Relaxed structures: amorphous Al47Hf35Si18 oxide

A learned potential made each cell by melting and quenching, and DFT then relaxed it at 0 K.

A cell of the glass, with its volume free (Al18Hf13O65Si6), relaxed in r2SCAN+rVV10:
102
Lattice="10.5081 0 0 0 10.5081 0 0 0 10.5081" pbc="T T T"
O 1.122 2.67 0.024
O 5.963 1.978 0.078
O 1.789 5.54 0.139
O 8.257 7.749 0.148
Al 7.597 2.664 0.171
Hf 4.479 6.192 0.191
O 9.018 1.602 0.414
O 4.269 10.254 0.666
O 3.539 2.649 0.975
Si 0.16 8.468 0.983
O 8.609 5.327 1.094
O 5.967 6.873 1.235
O 1.599 9.299 1.207
O 9.531 9.49 1.437
Al 5.253 2.963 1.48
O 3.133 6.805 1.721
Al 7.241 7.931 1.665
O 7.175 3.289 1.803
Al 9.35 0.651 1.928
O 4.848 4.648 1.893
Al 1.526 5.899 1.864
Hf 1.867 2.546 1.995
O 0.267 7.236 2.064
O 0.537 0.982 2.339
O 6.382 9.341 2.349
O 0.864 4.321 2.369
Al 8.33 4.616 2.627
Hf 4.766 10.476 2.618
Al 1.782 10.069 2.822
O 5.509 1.84 2.851
O 8.06 0.682 3.147
O 2.873 0.921 3.141
O 3.35 8.992 3.115
Si 3.42 7.374 3.224
O 8.116 7.794 3.231
Al 7.25 2.244 3.448
O 8.913 3.082 3.454
Al 5.313 5.272 3.5
O 7.046 5.08 3.823
O 9.517 5.476 3.911
O 2.146 6.528 3.892
O 4.789 6.892 3.871
O 2.152 3.103 3.965
Hf 10.007 7.59 4.185
O 1.047 9.217 4.154
Hf 0.181 3.678 4.273
Hf 7.301 9.448 4.252
O 5.416 10.287 4.64
O 4.519 4.355 4.81
O 9.243 9.433 4.782
Al 2.396 1.621 4.905
O 0.527 1.703 5.147
O 6.643 2.659 5.141
Al 8.122 5.294 5.26
Al 9.922 0.378 5.609
Si 5.152 3.146 5.66
O 0.994 4.73 5.742
O 2.638 10.505 5.662
O 4.085 1.883 5.758
O 8.791 6.891 5.789
Si 1.644 9.095 5.757
O 0.781 7.575 5.875
Hf 2.38 6.212 6.037
O 3.056 8.202 6.02
O 6.781 8.537 6.003
Al 4.399 0.034 6.062
O 8.453 1.057 6.12
O 8.996 4.035 6.205
O 6.794 5.807 6.61
Si 7.479 7.298 6.687
O 0.453 9.924 6.681
Hf 7.8 2.511 7.197
O 5.542 3.624 7.169
O 4.108 6.407 7.247
Hf 0.172 4.203 7.535
O 4.633 9.712 7.628
Al 3.729 8.132 7.805
O 1.788 3.142 7.866
Al 5.273 5.215 7.909
O 1.529 5.91 7.861
O 6.497 1.279 7.953
O 7.9 7.497 8.25
O 9.693 2.446 8.259
O 2.066 8.859 8.257
Al 0.355 9.465 8.403
O 9.157 9.657 8.748
O 9.862 5.459 8.968
O 3.458 1.062 9.146
Hf 5.45 0.439 9.303
O 7.684 3.733 9.301
O 4.127 4.544 9.341
O 6.068 5.994 9.29
Si 8.012 8.737 9.348
Al 0.876 6.309 9.416
O 0.856 0.225 9.545
Hf 2.887 2.976 9.467
Al 10.388 1.695 9.71
O 3.838 7.918 9.655
Hf 8.013 5.696 9.812
O 6.685 9.493 9.765
O 0.364 7.955 9.942
Hf 2.701 9.758 10.006

A cell of the glass, with its volume free (Al16Hf12O62Si7), relaxed in r2SCAN+rVV10:
97
Lattice="10.5526 0 0 0 10.5526 0 0 0 10.5526" pbc="T T T"
Hf 4.29 3.321 0.022
O 3.472 6.903 0.13
O 8.603 9.208 0.15
O 0.078 0.302 0.433
O 5.126 1.363 0.425
O 10.255 3.246 0.421
O 1.216 5.647 0.367
O 1.568 8.551 0.464
O 6.784 7.118 0.693
O 5.243 4.687 0.927
Hf 9.915 5.195 1.015
O 2.596 0.527 1.134
Hf 1.152 2.083 1.196
O 4.141 8.932 1.202
O 7.978 4.415 1.337
Al 4.296 0.111 1.434
O 2.774 3.377 1.5
Al 6.624 5.589 1.488
Hf 10.487 9.041 1.491
Al 2.726 7.972 1.748
O 9.559 7.172 1.924
Al 2.585 4.745 2.611
O 2.913 6.473 2.703
O 7.779 1.684 2.789
Al 7.662 3.487 2.844
O 0.776 4.585 2.77
O 0.288 1.62 2.903
O 1.44 8.819 2.923
O 9.188 9.709 2.875
O 5.176 0.046 2.957
O 5.917 3.15 3.2
Al 8.614 8.043 3.213
O 7.049 5.57 3.255
O 6.931 8.22 3.272
Al 6.094 1.416 3.585
Al 8.688 0.565 3.764
O 9.044 3.906 3.828
O 3.704 4.607 3.999
Si 10.537 4.283 4.195
O 3.75 8.314 4.154
Al 3.758 6.453 4.377
Hf 5.617 9.033 4.356
Si 0.542 1.581 4.525
O 7.127 0.223 4.703
Al 4.918 3.559 4.718
O 1.836 0.689 4.773
O 4.737 1.774 4.821
Si 6.773 5.702 4.841
O 9.384 7.967 4.752
Hf 2.102 9.293 4.899
O 0.788 3.124 4.98
O 5.51 6.715 4.969
O 9.723 0.955 5.108
O 0.069 5.634 5.068
O 6.483 4.216 5.419
Si 9.617 6.718 5.674
O 8.042 6.118 5.832
O 3.119 6.315 5.992
O 1.111 8.389 6.257
O 3.511 10.018 6.266
O 5.962 9.283 6.352
Al 7.008 0.187 6.496
O 4.482 3.678 6.633
Hf 4.085 1.52 6.677
O 6.431 1.806 6.937
O 2.328 2.196 7.172
Al 6.313 3.603 7.325
O 9.855 6.792 7.286
Hf 4.068 5.74 7.541
Al 4.511 9.23 7.543
O 6.085 5.402 7.757
Al 0.751 7.731 7.81
O 8.012 3.825 7.996
O 7.825 10.396 7.999
O 4.926 0.356 8.138
Hf 8.059 5.884 8.079
Si 1.254 2.237 8.339
O 0.13 3.339 8.334
O 4.688 7.577 8.272
O 0.533 0.745 8.383
O 1.962 6.638 8.473
O 7.688 7.617 8.868
O 0.23 8.965 8.937
O 5.572 2.953 9.017
O 3.352 9.374 9.076
Hf 9.381 10.481 9.21
Hf 6.372 1.116 9.293
Al 9.206 3.368 9.309
O 3.296 4.713 9.308
O 8.368 1.728 9.662
O 2.132 2.01 9.749
O 9.162 5.268 9.713
Hf 1.811 10.247 9.83
Si 2.384 5.993 9.896
Al 4.446 8.279 10.045
O 6.035 9.331 10.025
Si 7.294 8.296 10.265

A cell of the glass, with its volume free (Al18Hf12O65Si7), relaxed in r2SCAN+rVV10:
102
Lattice="10.6327 0 0 0 10.6327 0 0 0 10.6327" pbc="T T T"
O 9.819 10.472 0.174
Si 0.085 5.313 0.345
Al 6.558 2.94 0.601
O 7.155 7.104 0.652
Hf 1.024 0.686 0.848
O 8.155 2.218 0.916
Al 3.806 8.858 0.903
O 6.76 4.711 1.091
Hf 9.268 8.548 1.109
Al 6.341 8.577 1.15
O 1.531 5.101 1.195
O 9.738 6.29 1.235
O 7.607 9.767 1.158
O 3.962 5.531 1.463
O 2.741 9.969 1.626
O 2.44 1.843 1.728
O 5.508 2.812 2.082
O 10.341 1.456 2.214
O 4.92 8.37 2.228
Si 9.04 2.342 2.317
O 0.059 9.158 2.332
Al 5.218 4.599 2.351
Hf 8.13 5.652 2.393
O 9.428 3.949 2.549
Al 2.546 5.464 2.691
O 8.124 7.546 2.94
Hf 3.273 0.694 3.042
Al 6.24 2.011 3.499
O 7.94 2.056 3.475
O 3.813 4.48 3.601
O 6.525 4.97 3.567
O 2.909 7.06 3.633
O 1.005 5.51 3.695
O 5.261 0.656 3.834
Al 4.349 8.086 3.908
Al 0.276 9.762 3.929
O 1.644 0.19 3.995
Al 10.332 4.382 4.076
O 2.95 2.25 4.5
O 8.118 9.541 4.514
O 8.982 5.438 4.609
Al 7.543 7.938 4.556
Al 1.464 6.914 4.684
O 5.817 7.567 4.697
O 3.809 9.534 4.703
O 0.239 3.008 4.889
O 5.515 3.003 4.899
Si 3.902 3.466 4.874
O 10.098 0.343 5.019
O 0.599 8.395 5.07
Al 6.713 4.323 5.24
Hf 1.221 1.495 5.613
Si 8.725 10.414 5.697
Hf 4.88 0.088 5.873
O 7.591 0.818 6.114
O 1.694 6.09 6.218
O 7.97 3.544 6.274
O 3.618 4.206 6.251
O 7.793 7.45 6.257
O 6.455 5.48 6.47
O 3.36 1.059 6.644
Al 5.872 7.229 6.573
O 4.144 6.824 6.724
Hf 8.712 5.485 6.763
O 5.686 9.223 6.847
Si 3.137 5.624 6.883
Al 0.393 8.824 6.872
O 9.308 9.563 6.998
O 1.193 10.417 7.035
Al 7.679 2.123 7.252
O 10.079 7.14 7.25
O 0.988 2.348 7.478
O 5.961 1.858 7.664
O 10.307 4.59 7.722
Al 0.738 6.086 7.98
O 1.559 7.99 8.056
Hf 8.343 8.14 8.243
O 2.459 5.271 8.329
Hf 2.212 1.035 8.418
O 6.289 7.526 8.48
O 3.758 9.55 8.502
O 8.808 1.984 8.643
O 8.141 5.95 8.642
Al 5.537 9.164 8.71
Al 10.443 3.023 8.814
O 7.263 9.868 8.916
Si 5.339 2.252 9.093
Si 2.432 8.843 9.097
O 3.763 2.121 9.213
O 4.633 5.935 9.537
O 6.052 3.678 9.609
Hf 6.531 5.797 9.799
O 0.789 6.19 9.796
O 9.442 8.168 9.826
O 1.711 10.121 9.786
O 0.894 1.887 9.879
Hf 8.136 0.548 10.158
O 6.117 1.401 10.307
O 10.077 4.012 10.335
Hf 2.881 5.805 10.287
O 2.822 7.859 10.417
O 5.222 9.109 10.521
